Relaxed structures: Fd-3m LaRu2(110) on Pm-3m PrMg(110)

1 cell of LaRu2(110) on 2 of PrMg(110), with [1-10] along [1-10]; the film is strained by +2.1% and +2.1% in the plane and −4.2% along its normal. The learned potential PET-MAD placed the film on the substrate, for up to three pairs of terminations. DFT then relaxed up to 6 Å on each side of the interface, with the rest of the substrate held and the rest of the film rigid, and the same atoms of each slab alone.

The interface (10 La, 10 Mg, 10 Pr and 20 Ru atoms), relaxed in r2SCAN+rVV10:
50
Lattice="0 5.5288 0 -7.8189 0 0 0 0 38.4" pbc="T T F"
Mg -5.866 2.757 6.701
Mg -1.956 2.757 6.701
Pr -3.91 5.521 6.683
Pr -0.001 5.521 6.683
Mg -5.861 0.003 9.399
Mg -1.952 0.003 9.399
Pr -3.91 2.767 9.428
Pr -0.001 2.767 9.428
Pr -3.909 0 12.23
Pr 0 0 12.23
Mg -5.864 2.764 12.23
Mg -1.955 2.764 12.23
Mg -5.954 5.465 14.945
Pr -3.989 2.703 14.974
Mg -1.843 5.436 14.998
Pr -7.766 2.706 15.186
Pr -3.826 0.149 17.513
Mg -2.087 2.963 17.651
Pr -7.565 0.012 18.119
Mg -5.808 2.829 18.283
Ru -0.501 2.405 19.583
Ru -4.829 5.166 19.767
Ru -6.497 1.232 20.848
La -3.597 2.47 20.786
Ru -6.603 3.844 20.838
La -1.63 5.197 20.9
Ru -0.705 2.48 22.279
Ru -4.559 5.311 22.317
Ru -2.654 1.21 23.409
Ru -2.648 3.913 23.433
La -5.565 2.567 23.544
La -7.535 5.331 23.552
Ru -0.688 2.589 24.82
Ru -4.596 5.347 24.817
Ru -6.55 1.204 26.111
La -3.61 2.586 26.116
Ru -6.554 3.967 26.111
La -1.679 5.352 26.112
Ru -0.75 2.602 27.408
Ru -4.532 5.353 27.399
La -5.582 2.611 28.563
La -7.584 5.367 28.553
Ru -2.697 1.298 28.973
Ru -2.691 3.891 28.956
Ru -4.649 5.384 29.9
Ru -0.593 2.579 29.973
Ru -6.571 1.139 31.085
Ru -6.587 4.029 31.089
La -1.552 5.35 31.311
La -4.398 2.63 31.68

The slab of Pm-3m PrMg(110) alone (10 Mg and 10 Pr atoms), relaxed in r2SCAN+rVV10:
20
Lattice="0 5.5288 0 -7.8189 0 0 0 0 25.6" pbc="T T F"
Pr -3.91 5.521 7.246
Pr -0.001 5.521 7.246
Mg -5.866 2.757 7.264
Mg -1.956 2.757 7.264
Mg -5.861 0.003 9.963
Mg -1.952 0.003 9.963
Pr -3.91 2.767 9.991
Pr -0.001 2.767 9.991
Pr -3.909 0 12.793
Pr 0 0 12.793
Mg -5.864 2.764 12.793
Mg -1.955 2.764 12.793
Mg -5.864 5.527 15.507
Mg -1.955 5.527 15.507
Pr -3.91 2.763 15.621
Pr 0 2.763 15.621
Pr -3.909 0.001 18.169
Pr 0 0.001 18.169
Mg -5.864 2.765 18.408
Mg -1.955 2.765 18.408

The strained slab of Fd-3m LaRu2(110) alone (10 La and 20 Ru atoms), relaxed in r2SCAN+rVV10:
30
Lattice="0 5.5288 0 -7.8189 0 0 0 0 25.6" pbc="T T F"
Ru -7.804 2.513 6.905
Ru -3.905 5.277 6.935
La -1.595 5.273 7.31
La -3.775 2.508 7.488
Ru -6.371 4.09 7.947
Ru -6.376 0.938 7.951
Ru -0.828 2.508 9.115
Ru -4.338 5.269 9.466
Ru -2.524 1.19 10.341
Ru -2.525 3.838 10.348
La -7.587 5.276 10.508
La -5.559 2.509 10.565
Ru -0.699 2.52 11.869
Ru -4.607 5.278 11.866
Ru -6.561 1.135 13.16
La -3.62 2.517 13.165
Ru -6.564 3.898 13.161
La -1.69 5.283 13.161
Ru -4.543 5.285 14.448
Ru -0.76 2.533 14.457
La -5.593 2.542 15.612
La -7.595 5.298 15.602
Ru -2.708 1.229 16.023
Ru -2.702 3.822 16.005
Ru -4.66 5.315 16.949
Ru -0.604 2.51 17.022
Ru -6.581 1.07 18.134
Ru -6.598 3.961 18.138
La -1.563 5.281 18.361
La -4.409 2.561 18.729

The interface (10 La, 10 Mg, 10 Pr and 20 Ru atoms), relaxed in r2SCAN+rVV10:
50
Lattice="0 5.5288 0 -7.8189 0 0 0 0 38.4" pbc="T T F"
Mg -5.866 2.757 6.543
Mg -1.956 2.757 6.543
Pr -3.91 5.521 6.525
Pr -0.001 5.521 6.525
Mg -5.861 0.003 9.242
Mg -1.952 0.003 9.242
Pr -3.91 2.767 9.27
Pr -0.001 2.767 9.27
Pr -3.909 0 12.072
Pr 0 0 12.072
Mg -5.864 2.764 12.072
Mg -1.955 2.764 12.072
Mg -5.912 0.023 14.747
Mg -1.921 0.024 14.729
Pr -7.798 2.786 14.9
Pr -3.923 2.786 14.938
Pr -3.931 0.029 17.378
Pr -7.794 0.03 17.673
Mg -6.072 2.794 17.987
Mg -1.522 2.795 18.616
Ru -5.45 0.032 19.372
Ru -7.366 1.577 20.322
Ru -7.363 4.018 20.32
La -2.435 0.029 20.67
La -4.371 2.795 20.669
Ru -1.48 2.794 21.75
Ru -5.608 0.032 21.862
La -0.535 0.035 23.14
Ru -3.477 1.395 23.134
Ru -3.477 4.201 23.134
La -6.48 2.798 23.168
Ru -1.611 2.802 24.334
Ru -5.418 0.032 24.369
La -2.502 0.035 25.715
Ru -7.372 1.416 25.714
La -4.432 2.798 25.719
Ru -7.376 4.179 25.715
Ru -5.389 0.021 26.943
Ru -1.512 2.795 27.017
La -0.553 0.022 28.247
La -6.378 2.785 28.251
Ru -3.54 1.427 28.514
Ru -3.542 4.154 28.512
Ru -1.634 2.779 29.526
Ru -5.34 0.021 29.616
Ru -7.545 1.566 30.853
Ru -7.542 4.002 30.853
La -2.229 0.016 31.137
La -4.72 2.787 31.232
Ru -5.995 0.016 31.908

The strained slab of Fd-3m LaRu2(110) alone (10 La and 20 Ru atoms), relaxed in r2SCAN+rVV10:
30
Lattice="0 5.5288 0 -7.8189 0 0 0 0 25.6" pbc="T T F"
Ru -5.996 0.11 6.598
La -2.139 0.1 7.345
La -4.573 2.87 7.359
Ru -7.426 1.66 7.73
Ru -7.421 4.083 7.73
Ru -5.179 0.104 8.826
Ru -1.62 2.864 8.907
Ru -3.458 1.485 9.961
Ru -3.458 4.255 9.96
La -0.46 0.105 10.298
La -6.321 2.87 10.316
Ru -5.287 0.107 11.539
Ru -1.52 2.871 11.476
La -2.453 0.106 12.816
Ru -7.323 1.487 12.816
La -4.383 2.869 12.821
Ru -7.327 4.25 12.816
Ru -5.34 0.092 14.044
Ru -1.463 2.866 14.118
La -0.505 0.093 15.348
La -6.33 2.856 15.353
Ru -3.492 1.499 15.615
Ru -3.493 4.225 15.613
Ru -1.585 2.85 16.627
Ru -5.291 0.092 16.717
Ru -7.496 1.637 17.955
Ru -7.493 4.073 17.954
La -2.18 0.087 18.239
La -4.671 2.858 18.334
Ru -5.947 0.087 19.009

The interface (10 La, 10 Mg, 10 Pr and 20 Ru atoms), relaxed in r2SCAN+rVV10:
50
Lattice="0 5.5288 0 -7.8189 0 0 0 0 38.4" pbc="T T F"
Pr -3.91 5.521 6.838
Pr -0.001 5.521 6.838
Mg -5.866 2.757 6.856
Mg -1.956 2.757 6.856
Mg -5.861 0.003 9.554
Mg -1.952 0.003 9.554
Pr -3.91 2.767 9.583
Pr -0.001 2.767 9.583
Pr -3.909 0 12.385
Pr 0 0 12.385
Mg -5.864 2.764 12.385
Mg -1.955 2.764 12.385
Pr -0.026 2.709 15.05
Mg -5.735 5.472 15.087
Mg -2.036 5.475 15.069
Pr -3.975 2.701 15.456
Pr -7.77 5.34 17.691
Mg -1.637 2.569 17.903
Pr -3.379 5.347 18.097
Mg -6.402 2.568 18.487
Ru -0.866 1.151 20.097
Ru -0.859 3.939 20.107
La -3.733 2.553 20.431
La -5.81 5.314 20.55
Ru -6.923 2.536 21.408
Ru -2.653 5.294 21.378
Ru -4.78 1.151 22.834
Ru -4.784 3.891 22.837
La -1.789 2.518 22.921
La -7.793 5.287 22.977
Ru -6.655 2.516 24.077
Ru -2.958 5.278 24.074
Ru -0.902 1.126 25.443
La -3.847 2.512 25.443
Ru -0.899 3.892 25.443
La -5.777 5.275 25.448
Ru -6.765 2.513 26.745
Ru -2.854 5.271 26.742
La -1.879 2.505 28.145
La -7.734 5.274 28.147
Ru -4.801 1.119 28.209
Ru -4.804 3.893 28.212
Ru -6.535 2.505 29.367
Ru -3.062 5.265 29.381
Ru -0.89 1.117 30.717
Ru -0.895 3.881 30.715
La -3.629 2.501 31.147
La -5.971 5.27 31.15
Ru -6.926 2.498 31.703
Ru -2.67 5.272 31.715

The strained slab of Fd-3m LaRu2(110) alone (10 La and 20 Ru atoms), relaxed in r2SCAN+rVV10:
30
Lattice="0 5.5288 0 -7.8189 0 0 0 0 25.6" pbc="T T F"
La -6.506 5.082 6.788
La -3.51 2.089 7.019
Ru -0.741 3.723 7.442
Ru -0.856 1.1 7.526
Ru -2.737 4.942 8.373
Ru -6.525 2.418 8.665
Ru -4.698 3.97 9.447
Ru -4.749 0.939 9.466
La -1.883 2.341 9.953
La -7.692 5.165 9.996
Ru -6.683 2.432 11.106
Ru -2.9 5.124 11.15
Ru -0.828 1.051 12.447
La -3.773 2.436 12.447
Ru -0.825 3.817 12.446
La -5.703 5.199 12.451
Ru -6.691 2.437 13.748
Ru -2.78 5.195 13.745
La -1.805 2.43 15.149
Ru -4.727 1.044 15.213
Ru -4.73 3.818 15.215
La -7.66 5.199 15.151
Ru -6.461 2.43 16.37
Ru -2.988 5.19 16.385
Ru -0.816 1.042 17.721
Ru -0.821 3.806 17.718
La -3.555 2.426 18.15
La -5.897 5.194 18.153
Ru -6.852 2.423 18.706
Ru -2.595 5.196 18.718
